Relaxed surfaces of Lu6Mg5Ge5O24 (I-42d)

Miller indices refer to the conventional cell with roughly a = 12.3 Å, c = 12.3 Å. A slab's termination, or an adsorbate's site, needn't be the most stable one. Unless it was free, the lattice is the bulk crystal's, which may come from another functional.

A (001) slab (20 Ge, 24 Lu, 20 Mg and 96 O atoms), relaxed in r2SCAN with the first 64 atoms held:
160
Lattice="12.203 0 0 0 12.203 0 0 0 27.4961" pbc="T T F"
O 2.7 1.874 11.55
O 9.503 10.329 11.55
O 4.935 5.424 11.827
O 7.268 6.779 11.827
O 11.045 0.828 12.021
O 1.158 11.375 12.021
Mg 9.2 0.059 12.24
Ge 1.561 3.051 12.216
Lu 4.573 3.051 12.216
Ge 7.615 3.051 12.216
Lu 10.717 3.051 12.216
Mg 9.2 6.042 12.192
Mg 3.003 6.161 12.192
Lu 1.486 9.152 12.216
Ge 4.588 9.152 12.216
Lu 7.63 9.152 12.216
Ge 10.642 9.152 12.216
Mg 3.003 12.143 12.24
O 11.045 5.274 12.411
O 1.158 6.929 12.411
O 4.935 0.677 12.605
O 7.268 11.526 12.605
O 2.7 4.228 12.882
O 9.503 7.975 12.882
O 8.746 1.952 12.987
O 3.457 10.251 12.987
O 6.463 3.76 13.338
O 5.74 8.443 13.338
O 0.455 2.415 13.417
O 11.748 9.788 13.417
Lu 0 0 13.667
Ge 6.101 0 13.748
Mg 0 6.101 13.748
Lu 6.101 6.101 13.83
O 8.516 5.646 14.079
O 3.686 6.557 14.079
O 2.341 0.361 14.158
O 9.862 11.842 14.158
O 4.149 2.644 14.509
O 8.054 9.559 14.509
O 10.329 3.401 14.614
O 1.874 8.802 14.614
O 6.779 1.167 14.891
O 5.424 11.036 14.891
O 0.828 4.944 15.085
O 11.375 7.259 15.085
Ge 3.051 1.514 15.28
Lu 9.152 1.529 15.28
Mg 0.059 3.099 15.304
Mg 6.042 3.099 15.256
Ge 9.152 4.541 15.28
Lu 3.051 4.615 15.28
Lu 9.152 7.588 15.28
Ge 3.051 7.662 15.28
Mg 6.161 9.104 15.256
Mg 12.143 9.104 15.304
Lu 3.051 10.674 15.28
Ge 9.152 10.689 15.28
O 5.274 4.944 15.475
O 6.929 7.259 15.475
O 11.526 1.167 15.669
O 0.677 11.036 15.669
O 7.975 3.401 15.946
O 4.228 8.802 15.946
Ge 0 6.101 7.516
Lu 0 0 7.883
O 3.445 5.845 7.949
O 8.758 6.358 7.949
O 10.023 0.486 7.96
O 2.18 11.717 7.96
O 8.039 2.737 8.509
O 1.969 3.333 8.469
O 10.234 8.87 8.469
O 4.164 9.466 8.509
O 11.561 4.925 8.7
O 0.642 7.278 8.7
O 5.165 1.286 8.979
O 7.038 10.917 8.979
Ge 9.226 1.591 9.085
Ge 3.007 4.615 9.075
Ge 9.196 7.588 9.075
Ge 2.977 10.612 9.085
Mg 6.135 3.021 9.237
Mg 0.102 3.141 9.218
Lu 9 4.634 9.237
Lu 3.203 7.569 9.237
Mg 12.101 9.062 9.218
Mg 6.068 9.182 9.237
O 0.634 1.244 9.327
Lu 3.043 1.512 9.268
Lu 9.16 10.691 9.268
O 11.569 10.959 9.327
O 6.843 4.869 9.668
O 5.36 7.334 9.668
O 10.374 2.754 9.791
O 1.829 9.449 9.791
O 4.188 3.523 9.87
O 8.014 8.68 9.87
O 8.588 0.465 10.3
O 2.304 5.7 10.318
O 9.899 6.503 10.318
O 3.615 11.738 10.3
Lu 6.101 0 10.415
Mg 0 0 10.726
Ge 6.101 6.101 10.65
Lu 0 6.101 10.758
O 6.476 2.306 11.111
O 0.445 3.703 11.057
O 11.758 8.5 11.057
O 5.727 9.897 11.111
O 8.776 4.144 11.498
O 3.427 8.059 11.498
O 1.975 2.679 16.017
O 10.228 9.524 16.017
O 3.844 0.371 16.391
O 9.765 5.658 16.441
O 2.438 6.545 16.441
O 8.359 11.832 16.391
Lu 6.101 0 16.844
Mg 6.101 6.101 16.759
Ge 0 0 16.852
Lu 0 6.101 16.91
O 5.706 2.394 17.207
O 11.721 3.731 17.153
O 0.482 8.472 17.153
O 6.497 9.809 17.207
O 9.528 1.9 17.656
O 3.48 4.255 17.681
O 8.723 7.948 17.681
O 2.675 10.303 17.656
O 1.259 0.739 17.8
O 10.944 11.464 17.8
Mg 3.056 0.042 18.244
Lu 7.657 3.113 18.212
O 7.346 5.453 18.172
O 4.857 6.75 18.172
Lu 4.546 9.089 18.212
Mg 9.147 12.161 18.244
Lu 1.427 3.005 18.274
Mg 9.281 6.015 18.289
Mg 2.921 6.188 18.289
Lu 10.776 9.198 18.274
Ge 4.566 3.087 18.404
Ge 10.696 3.057 18.432
Ge 1.507 9.146 18.432
Ge 7.637 9.116 18.404
O 1.25 5.209 18.515
O 10.953 6.994 18.515
O 7.333 0.861 18.754
O 4.87 11.342 18.754
O 3.45 1.903 19.044
O 9.432 4.129 19.038
O 2.771 8.074 19.038
O 8.753 10.3 19.044
O 11.914 2.512 19.51
O 0.289 9.691 19.51
O 5.693 3.856 19.551
Lu 6.101 6.101 19.599
O 6.51 8.346 19.551
Mg 6.101 0 19.824

A (110) slab (20 Ge, 24 Lu, 20 Mg and 96 O atoms), relaxed in r2SCAN:
160
Lattice="10.5834 0 0 -3.4869 9.9925 0 0 0 32.7528" pbc="T T F"
O 9.004 0.307 7.239
Mg 8.136 1.878 7.791
O 5.068 7.471 7.879
O 1.046 6.319 8.236
Mg 2.78 7.218 8.153
Ge 5.795 9.09 8.408
O 6.155 4.503 8.517
O 6.471 1.339 8.554
O -3.03 9.014 8.689
O 8.571 3.525 8.806
Ge 5.309 5.916 8.84
Lu 1.844 0.657 9.044
O 3.556 5.629 8.967
Lu 1.535 4.424 9.063
O 0.474 2.403 9.337
O 3.082 2.605 9.319
O -2.076 6.625 9.626
Mg 5.489 0.082 9.732
O 2.383 8.162 9.763
Ge 8.767 4.917 9.867
O -0.04 9.603 9.882
Lu 6.662 2.83 9.993
Lu 0.163 7.402 9.967
O 5.302 9.203 10.114
O -0.091 5.058 10.369
O 5.653 6.501 10.495
Ge -0.064 1.914 10.943
Ge 3.432 3.153 10.943
Lu 7.159 8.163 10.862
O 0.919 0.415 10.995
O 2.442 4.623 11.091
Lu 3.476 6.713 11.13
O 6.12 1.097 11.301
O 8.814 1.809 11.275
O 5.075 3.601 11.334
O 7.819 4.35 11.275
O -1.311 8.025 11.825
Mg 7.867 0.124 11.851
O 1.305 6.956 11.948
Mg -0.84 9.982 12.026
Mg 6.14 5.183 12.114
O 3.1 1.952 12.17
Mg 0.788 4.968 12.232
O 0.361 2.961 12.305
O 3.469 8.427 12.707
O 7.106 6.826 12.836
O 4.478 5.957 12.899
O 6.109 9.324 12.859
Lu 5.239 1.941 13.129
Lu 8.769 3.137 13.12
Ge -1.758 6.939 13.136
Ge 1.779 8.181 13.136
O 0.816 9.653 13.13
O -0.955 5.377 13.198
O 6.64 3.871 13.647
O 7.452 1.285 13.688
O 1.697 0.206 13.873
O 1.59 4.739 14.025
Ge 10.541 0.031 14.175
Lu 1.769 2.575 14.241
Lu 5.252 7.496 14.217
Mg 3.509 5.01 14.29
O 3.858 3.106 14.47
O -0.44 1.708 14.568
O -1.279 7.545 14.717
O 1.431 7.627 14.776
Ge 7.044 0.649 15.27
O 5.308 0.926 15.273
O 8.78 3.972 15.311
Ge 7.065 4.388 15.282
Lu -0.005 5.629 15.339
Lu 0.022 9.393 15.307
O 6.691 8.892 15.496
O 6.762 6.082 15.616
O 4.111 6.271 15.64
O 3.978 8.963 15.582
O 2.645 1.366 16.148
Mg 4.377 2.485 16.308
O 0.794 3.588 16.258
Mg 9.668 2.485 16.444
Mg -2.564 7.513 16.365
Mg 2.728 7.513 16.388
O 6.086 3.588 16.494
O 7.936 1.366 16.605
O 1.47 6.082 17.137
O -1.18 6.271 17.113
O -1.313 8.963 17.171
O 1.399 8.892 17.257
O 3.488 3.972 17.442
Lu 5.287 5.629 17.414
Lu 5.313 9.393 17.446
Ge 1.752 0.649 17.483
O 0.016 0.926 17.48
Ge 1.773 4.388 17.471
O 4.013 7.545 18.036
O 6.723 7.627 17.976
O 4.852 1.708 18.185
O 9.15 3.106 18.282
Lu 7.061 2.575 18.512
Mg 8.8 5.01 18.462
Lu -0.039 7.496 18.536
Ge 5.249 0.031 18.578
O 6.882 4.739 18.728
O 6.989 0.206 18.879
O 2.16 1.285 19.065
O 1.348 3.871 19.105
Lu -0.052 1.941 19.624
Lu 3.477 3.137 19.632
O 4.337 5.377 19.555
Ge 3.534 6.939 19.616
Ge 7.07 8.181 19.617
O 6.108 9.653 19.623
O -0.814 5.957 19.854
O 1.814 6.826 19.916
O 0.817 9.324 19.894
O -1.823 8.427 20.045
O 5.652 2.961 20.447
Mg 6.08 4.968 20.521
O 8.392 1.952 20.583
Mg 0.848 5.183 20.639
Mg 4.452 9.982 20.726
O 6.597 6.956 20.805
Mg 2.575 0.124 20.901
O 3.981 8.025 20.928
O -0.216 3.601 21.419
O 0.829 1.097 21.452
O 3.522 1.809 21.478
O 2.527 4.35 21.477
Lu -1.815 6.713 21.623
O 7.734 4.623 21.661
O 6.211 0.415 21.757
Ge 5.228 1.914 21.81
Ge 8.724 3.153 21.81
Lu 1.867 8.163 21.891
O 0.362 6.501 22.258
O 5.201 5.058 22.384
O 0.01 9.203 22.639
Lu 1.37 2.83 22.76
Lu 5.455 7.402 22.785
Ge 3.475 4.917 22.885
O 5.251 9.603 22.871
Mg 0.197 0.082 23.021
O 7.674 8.162 22.99
O 3.216 6.625 23.127
O 5.765 2.403 23.416
O 8.374 2.605 23.434
Lu 7.136 0.657 23.709
Lu 6.827 4.424 23.69
O -1.736 5.629 23.786
O 3.279 3.525 23.947
Ge 0.017 5.916 23.913
O 2.261 9.014 24.064
O 1.18 1.339 24.199
O 0.864 4.503 24.236
Ge 0.503 9.09 24.344
O 6.337 6.319 24.517
Mg -2.512 7.218 24.6
O -0.223 7.471 24.874
Mg 2.845 1.878 24.962
O 3.713 0.307 25.514

A (001) slab (20 Ge, 24 Lu, 20 Mg and 96 O atoms), relaxed in r2SCAN with the first 64 atoms held:
160
Lattice="12.203 0 0 0 12.203 0 0 0 27.4146" pbc="T T F"
O 3.401 4.228 11.55
O 8.802 7.975 11.55
O 1.167 0.677 11.827
O 11.036 11.526 11.827
O 7.259 5.274 12.021
O 4.944 6.929 12.021
Mg 9.104 0.059 12.192
Lu 1.529 3.051 12.216
Ge 4.541 3.051 12.216
Lu 7.588 3.051 12.216
Ge 10.689 3.051 12.216
Mg 9.104 6.042 12.24
Mg 3.099 6.161 12.24
Ge 1.514 9.152 12.216
Lu 4.615 9.152 12.216
Ge 7.662 9.152 12.216
Lu 10.674 9.152 12.216
Mg 3.099 12.143 12.192
O 7.259 0.828 12.411
O 4.944 11.375 12.411
O 1.167 5.424 12.605
O 11.036 6.779 12.605
O 3.401 1.874 12.882
O 8.802 10.329 12.882
O 9.559 4.149 12.987
O 2.644 8.054 12.987
O 11.842 2.341 13.338
O 0.361 9.862 13.338
O 5.646 3.686 13.417
O 6.557 8.516 13.417
Mg 6.101 0 13.748
Ge 0 6.101 13.748
Lu 6.101 6.101 13.667
Lu 0 0 13.83
O 9.788 0.455 14.079
O 2.415 11.748 14.079
O 3.76 5.74 14.158
O 8.443 6.463 14.158
O 1.952 3.457 14.509
O 10.251 8.746 14.509
O 7.975 2.7 14.614
O 4.228 9.503 14.614
O 11.526 4.935 14.891
O 0.677 7.268 14.891
O 5.274 1.158 15.085
O 6.929 11.045 15.085
Lu 3.051 1.486 15.28
Ge 9.152 1.561 15.28
Mg 0.059 3.003 15.256
Mg 6.042 3.003 15.304
Ge 3.051 4.588 15.28
Lu 9.152 4.573 15.28
Lu 3.051 7.63 15.28
Ge 9.152 7.615 15.28
Mg 6.161 9.2 15.304
Mg 12.143 9.2 15.256
Ge 3.051 10.642 15.28
Lu 9.152 10.717 15.28
O 0.828 1.158 15.475
O 11.375 11.045 15.475
O 6.779 4.935 15.669
O 5.424 7.268 15.669
O 10.329 2.7 15.946
O 1.874 9.503 15.946
Ge 6.101 0 7.491
Mg 0 6.101 7.707
O 2.599 0.265 7.932
O 8.329 5.678 7.934
Lu 6.101 6.101 7.897
O 3.874 6.525 7.934
O 9.604 11.938 7.932
O 4.147 2.753 8.44
O 10.339 3.471 8.431
O 1.864 8.732 8.431
O 8.056 9.45 8.44
O 6.777 1.161 8.698
O 0.893 4.87 8.75
O 11.31 7.333 8.75
O 5.426 11.042 8.698
Ge 3.081 1.481 9.049
Ge 9.122 10.722 9.049
Ge 9.111 4.552 9.069
Ge 3.092 7.651 9.069
Lu 9.308 1.46 9.219
Mg 6.023 2.93 9.2
Mg 12.192 3.069 9.249
Mg 0.011 9.134 9.249
Mg 6.18 9.273 9.2
Lu 2.895 10.743 9.219
Lu 3.124 4.542 9.297
O 5.462 4.852 9.325
O 6.741 7.351 9.325
Lu 9.079 7.661 9.297
O 11.479 1.244 9.655
O 7.966 3.378 9.706
O 4.237 8.825 9.706
O 0.724 10.958 9.655
O 1.923 2.64 9.814
O 10.28 9.563 9.814
O 3.759 0.397 10.294
O 9.777 5.688 10.276
O 2.426 6.515 10.276
O 8.444 11.806 10.294
Ge 0 0 10.658
Lu 0 6.101 10.698
Mg 6.101 6.101 10.749
Lu 6.101 0 10.773
O 5.651 2.41 11.031
O 6.552 9.793 11.031
O 11.836 3.835 11.087
O 0.367 8.368 11.087
O 9.539 1.978 11.442
O 2.664 10.225 11.442
O 4.141 3.415 15.97
O 8.062 8.788 15.97
O 8.532 0.44 16.421
O 2.291 5.725 16.367
O 9.912 6.478 16.367
O 3.671 11.763 16.421
Mg 0 0 16.785
Lu 6.101 0 16.899
Ge 6.101 6.101 16.858
O 6.588 2.345 17.133
Lu 0 6.101 17.12
O 5.615 9.858 17.133
O 0.454 3.644 17.188
O 11.749 8.559 17.188
O 2.663 1.806 17.623
O 8.727 4.216 17.589
O 3.476 7.987 17.589
O 9.54 10.397 17.623
O 4.851 5.346 17.786
O 7.352 6.857 17.786
O 10.96 0.64 18.179
Lu 10.699 3.055 18.248
Lu 1.504 9.148 18.248
O 1.243 11.563 18.179
Mg 9.04 0.12 18.283
Lu 4.674 3.099 18.265
Mg 3.032 6.038 18.256
Mg 9.171 6.165 18.256
Lu 7.529 9.104 18.265
Mg 3.163 12.083 18.283
Ge 1.581 2.98 18.399
Ge 7.619 3.047 18.398
Ge 4.584 9.156 18.398
Ge 10.622 9.223 18.399
O 4.845 0.871 18.515
O 10.914 5.19 18.546
O 1.289 7.013 18.546
O 7.358 11.332 18.515
O 8.886 2.001 19.011
O 2.765 4.123 18.966
O 9.438 8.08 18.966
O 3.317 10.202 19.011
O 0.47 2.196 19.526
O 6.395 3.592 19.476
O 5.808 8.611 19.476
O 11.732 10.007 19.526
Lu 0 0 19.62

A (101) slab (20 Ge, 24 Lu, 20 Mg and 96 O atoms), relaxed in r2SCAN with the first 92 atoms held:
160
Lattice="10.5834 0 0 3.5483 9.9709 0 0 0 33.3327" pbc="T T F"
O 3.107 3.021 11.972
O 10.976 3.142 11.955
Lu 12.306 4.949 12.503
Ge 8.779 6.194 12.5
O 10.503 6.582 12.521
O 7.056 9.581 12.467
Ge 8.78 9.928 12.492
Lu 1.666 1.175 12.558
O 5.696 1.63 12.75
O 8.387 1.755 12.723
O 5.684 4.453 12.714
O 8.399 4.498 12.827
O 4.451 9.191 13.132
O 2.509 6.944 13.36
Mg 6.084 8.086 13.522
Mg 4.434 3.056 13.599
Mg 9.726 3.07 13.607
Mg 11.404 8.119 13.632
O 7.835 6.956 13.786
O 9.618 9.176 13.837
O 11.106 1.786 14.305
O 3.095 4.477 14.299
O 3.176 1.683 14.445
O 10.988 4.516 14.421
Ge 3.459 6.174 14.637
O 5.158 6.595 14.573
Lu 7.019 1.219 14.69
Lu 6.957 4.909 14.72
Mg 14.07 9.928 14.662
O 12.151 9.587 14.785
O 5.814 3.089 15.06
O 8.467 3.019 15.219
O 6.625 8.838 15.379
O 10.917 7.261 15.454
Ge 3.484 0.548 15.743
Lu 1.728 3.038 15.743
Ge 10.523 5.572 15.743
Lu 8.769 8.058 15.743
O 8.8 5.767 16.032
O 5.205 0.368 16.107
O 3.034 6.653 16.268
O 3.858 9.176 16.426
O 6.195 5.384 16.701
Ge 8.776 2.458 16.849
Mg 5.23 3.69 16.824
Lu 5.216 7.414 16.796
Lu 12.343 8.709 16.767
O 7.81 0.999 16.913
O 2.518 1.22 17.041
O 11.362 4.78 17.065
O 10.497 2.232 17.187
O 3.311 3.754 17.181
O 7.431 7.633 17.649
O 10.121 8.569 17.7
Mg 0.803 0.494 17.887
Mg 2.564 5.484 17.879
Mg 7.828 5.596 17.854
Mg 6.095 0.626 17.964
O 8.369 3.611 18.126
O 5.601 2.535 18.354
O 12.247 7.213 18.659
O 5.272 8.798 18.737
O 4.252 6.305 18.763
O 13.2 9.756 18.772
Lu 3.503 2.472 18.928
O 4.36 0.211 19.019
Lu 10.512 3.684 18.984
O 9.578 5.929 18.965
Ge 10.522 7.424 18.986
Ge 7.004 8.675 18.994
O 1.281 1.732 19.515
O 2.077 4.331 19.531
O 6.901 5.427 19.67
O 7.016 0.719 19.832
Ge 8.747 0.557 20.067
Lu 6.959 3.091 20.067
Ge 5.202 5.581 20.067
Lu 3.466 8.042 20.067
O 9.175 2.242 20.301
O 4.778 3.928 20.463
O 10.143 7.985 20.619
O 7.427 8.106 20.602
Ge 1.682 1.187 21.148
O 10.543 4.574 21.115
Ge 12.266 4.921 21.14
O 3.407 1.575 21.168
Lu 8.701 6.139 21.205
Lu 8.758 9.913 21.15
O 12.731 6.593 21.397
O 4.838 6.718 21.371
O 12.719 9.416 21.361
O 4.851 9.462 21.474
O 6.527 1.833 7.811
O 7.526 4.29 7.817
O 9.682 0.496 7.927
O 4.432 5.905 8.14
Ge 5.275 7.435 8.149
Lu 8.568 2.365 8.23
Mg 12.311 8.867 8.233
Lu 5.565 3.667 8.251
O 6.978 7.305 8.636
O 10.459 8.734 8.673
O 10.821 2.655 9.001
Mg 0.671 0.711 9.143
O 3.31 3.663 9.056
Mg 6.233 0.531 9.229
Mg 7.819 5.545 9.255
Mg 2.75 5.577 9.326
O 4.848 8.651 9.442
O 12.785 7.516 9.593
O 2.635 0.935 10.14
O 5.27 2.232 10.114
O 7.855 1.337 10.163
O 8.781 3.915 10.154
O 6.174 4.796 10.154
Ge 3.524 2.474 10.314
Ge 10.526 3.716 10.32
O 11.444 5.245 10.266
Lu 10.702 7.575 10.372
Lu 6.968 8.607 10.402
O 8.437 6.744 10.833
O 9.12 9.363 10.855
O 10.487 0.448 11.025
O 3.535 5.755 11.195
Ge 5.253 5.551 11.436
Lu 3.502 8.105 11.401
Ge 8.803 0.627 11.451
Lu 7.031 3.08 11.455
O 5.7 7.243 11.652
O 11.907 8.923 11.791
O 7.889 4.166 21.863
O 6.117 1.917 22.098
Mg 9.585 3.138 22.311
Mg 6.136 8.035 22.289
Mg 11.518 7.965 22.261
O 0.696 1.948 22.387
Mg 4.346 3.146 22.432
O 2.548 4.09 22.385
O 7.415 9.507 22.921
O 10.244 6.614 22.963
O 7.526 6.748 22.999
Ge 7.232 1.041 23.096
O 10.179 9.406 23.056
Mg 6.805 4.998 23.279
Lu 3.645 9.697 23.445
O 8.782 1.5 23.497
O 4.979 4.716 23.51
Lu 3.483 6.249 23.453
O 12.846 8.126 23.737
O 4.768 7.934 23.758
O 10.23 3.924 24.04
O 3.746 2.185 24.088
Lu 1.684 3.037 24.104
Lu 8.75 7.957 24.311
Ge 3.398 0.486 24.404
Ge 10.653 5.606 24.419
O 1.641 0.769 24.644
O 12.386 5.284 24.67
O 9.655 6.474 25.53
O 7.88 9.512 25.501

A (100) slab (20 Ge, 24 Lu, 20 Mg and 96 O atoms), relaxed in r2SCAN with the first 66 atoms held:
160
Lattice="12.203 0 0 0 12.2561 0 0 0 27.4901" pbc="T T F"
O 0.361 3.474 11.522
O 5.74 11.846 11.522
O 6.557 5.797 11.596
O 11.748 9.524 11.596
O 10.251 6.889 11.825
O 8.054 8.431 11.825
O 1.874 0.866 11.881
O 4.228 2.198 11.881
Mg 6.161 1.508 12.183
Mg 12.143 1.556 12.183
Ge 1.514 4.596 12.232
Lu 4.615 4.596 12.232
Ge 7.662 4.596 12.232
Lu 10.674 4.596 12.232
Lu 1.486 10.724 12.232
Ge 4.588 10.724 12.232
Lu 7.63 10.724 12.232
Ge 10.642 10.724 12.232
Mg 12.143 7.636 12.28
Mg 6.161 7.684 12.28
O 8.054 0.761 12.638
O 10.251 2.303 12.638
O 4.228 6.994 12.582
O 1.874 8.326 12.582
O 6.557 3.395 12.867
O 0.361 5.718 12.941
O 5.74 9.602 12.941
O 11.748 11.925 12.867
O 2.644 3.825 13.33
O 3.457 11.495 13.33
O 8.802 5.262 13.408
O 9.503 10.058 13.408
Ge 3.051 7.66 13.721
Lu 3.051 1.532 13.754
Ge 9.152 1.532 13.769
Lu 9.152 7.66 13.796
O 5.424 1.143 14.116
O 0.677 1.921 14.116
O 6.929 7.465 14.124
O 11.375 7.855 14.124
O 4.944 4.791 14.454
O 1.158 10.529 14.454
O 11.036 4.207 14.605
O 7.268 11.113 14.605
O 2.415 6.459 14.827
O 3.686 8.861 14.827
O 9.862 0.41 14.921
O 8.443 2.654 14.921
Mg 3.099 4.572 15.223
Mg 3.003 10.748 15.223
Ge 6.101 0 15.282
Ge 0 3.064 15.282
Lu 6.101 3.145 15.282
Mg 9.104 4.572 15.342
Mg 6.101 6.128 15.282
Lu 0 6.21 15.282
Lu 6.101 9.111 15.282
Mg 0 9.192 15.282
Mg 9.2 10.748 15.342
Lu 0 12.175 15.282
O 2.341 0.41 15.644
O 3.76 2.654 15.644
O 9.788 6.459 15.738
O 8.516 8.861 15.738
O 1.167 4.207 15.959
O 4.935 11.113 15.959
Ge 9.152 1.532 7.446
Lu 3.051 1.532 7.924
O 0.928 1.398 7.963
O 5.174 1.666 7.963
O 11.773 7.319 8.013
O 6.531 8.001 8.013
O 7.223 4.489 8.4
O 11.082 10.831 8.4
O 8.485 0.348 8.646
O 9.819 2.716 8.646
O 1.169 4.817 8.595
O 4.932 10.503 8.595
Mg 6.091 3.08 9.019
O 3.92 6.432 9.004
O 2.182 8.888 9.004
Mg 0.01 12.24 9.019
Ge 0.051 6.086 9.117
Ge 6.05 9.234 9.117
Lu 6.124 0.079 9.216
Lu 12.181 2.985 9.216
Mg 9.038 4.65 9.169
Lu 6.203 6.196 9.226
Lu 12.101 9.124 9.226
Mg 9.266 10.67 9.169
Mg 3.001 4.74 9.348
Mg 3.1 10.58 9.348
O 3.562 0.306 9.61
O 2.539 2.758 9.61
O 11.001 4.947 9.734
O 8.38 6.473 9.672
O 9.924 8.847 9.672
O 7.304 10.373 9.734
O 4.894 4.382 9.942
O 1.207 10.938 9.942
O 11.413 1.294 10.303
O 6.892 1.77 10.303
O 0.68 7.133 10.418
O 5.421 8.187 10.418
Lu 9.152 1.532 10.624
Lu 3.051 7.66 10.589
Ge 9.152 7.66 10.652
Ge 3.051 1.532 10.78
O 8.801 3.892 11.067
O 9.504 11.428 11.067
O 2.671 5.346 11.183
O 3.431 9.974 11.183
O 7.265 4.803 16.122
O 11.039 10.517 16.122
O 6.782 1.134 16.423
O 11.522 1.93 16.423
O 5.261 7.458 16.389
O 0.841 7.862 16.389
Lu 3.051 7.66 16.777
Ge 9.152 7.66 16.806
Ge 3.051 1.532 16.863
Lu 9.152 1.532 17.078
O 3.452 5.355 17.127
O 2.649 9.965 17.127
O 9.618 3.949 17.306
O 8.686 11.371 17.306
O 11.879 5.787 17.715
O 6.426 9.533 17.715
O 5.528 3.402 17.783
O 0.573 11.918 17.783
O 4.22 0.726 17.869
O 1.881 2.338 17.869
O 7.95 7.114 18.014
O 10.355 8.206 18.014
Lu 1.584 4.485 18.239
Lu 7.571 4.462 18.198
Mg 5.953 7.605 18.17
Mg 0.148 7.716 18.17
Lu 4.517 10.835 18.239
Lu 10.733 10.859 18.198
Mg 6.077 1.447 18.284
Mg 0.024 1.617 18.284
Ge 4.526 4.717 18.436
Ge 1.576 10.603 18.436
O 10.484 0.677 18.533
O 7.82 2.387 18.533
Ge 10.743 4.647 18.468
Ge 7.561 10.673 18.468
O 1.892 7.003 18.824
O 4.209 8.317 18.824
O 5.863 5.762 18.947
O 0.239 9.559 18.947
O 11.927 3.511 19.068
O 6.377 11.809 19.068
O 9.655 5.56 19.549
O 8.649 9.76 19.549
O 3.284 4.426 19.598
Lu 9.152 7.66 19.63
O 2.817 10.894 19.598
Ge 3.051 7.66 20.008
